Relaxed surfaces of Sc5Ru (C2/m)

Miller indices refer to the conventional cell with roughly a = 11.2 Å, b = 3.3 Å, c = 7.7 Å, beta = 111.8°. A slab's termination, or an adsorbate's site, needn't be the most stable one. Unless it was free, the lattice is the bulk crystal's, which may come from another functional.

A (20-1) slab (4 Ru and 20 Sc atoms), relaxed in r2SCAN+rVV10 with the first 6 atoms held:
24
Lattice="3.3039 0 0 0 15.3391 0 0 0 24.7998" pbc="T T F"
Sc 1.652 3.035 12.144
Sc 0 10.705 12.144
Sc 0 5.667 12.655
Sc 1.652 13.337 12.655
Sc 0 0.63 13.167
Sc 1.652 8.3 13.167
Sc 1.652 7.587 7.718
Sc 0 15.257 7.718
Sc 1.652 2.639 7.966
Sc 0 10.309 7.966
Sc 1.652 5.118 9.83
Sc 0 12.788 9.83
Ru 0 2.803 9.995
Ru 1.652 10.473 9.995
Sc 1.652 0.513 10.289
Sc 0 8.183 10.289
Sc 0 3.203 14.94
Sc 1.652 10.872 14.94
Ru 1.652 0.903 15.334
Ru 0 8.573 15.334
Sc 1.652 6.291 15.498
Sc 0 13.96 15.498
Sc 0 1.218 17.258
Sc 1.652 8.887 17.258

A (30-1) slab (6 Ru and 30 Sc atoms, net moment 2.5 μB), relaxed in r2SCAN+rVV10 with the first 14 atoms held:
36
Lattice="3.3039 0 0 0 21.6419 0 0 0 28.087" pbc="T T F"
Sc 1.652 7.943 12.03
Sc 0 4.872 12.367
Sc 1.652 16.184 12.984
Ru 1.652 2.685 13.121
Sc 0 13.506 13.121
Sc 1.652 10.828 13.258
Sc 0 0.499 13.875
Sc 1.652 19.069 14.212
Sc 0 8.74 14.829
Sc 1.652 6.062 14.966
Ru 0 16.883 14.966
Sc 0 3.384 15.103
Sc 1.652 14.696 15.72
Sc 0 11.625 16.057
Sc 0 16.906 7.484
Sc 1.652 14.231 7.847
Sc 0 19.789 8.867
Sc 1.652 9.434 9.287
Ru 1.652 17.631 9.412
Sc 0 6.727 9.711
Sc 0 15.401 10.197
Sc 1.652 12.304 10.509
Sc 0 2.056 11.117
Ru 0 10.107 11.217
Sc 1.652 20.896 11.398
Sc 0 18.281 11.458
Sc 1.652 1.281 16.587
Sc 0 20.336 16.572
Ru 1.652 9.465 16.908
Sc 1.652 17.626 16.962
Sc 0 7.253 17.533
Sc 1.652 4.09 17.848
Ru 0 1.827 18.665
Sc 0 10.135 18.735
Sc 1.652 21.209 19.132
Sc 1.652 2.399 20.491
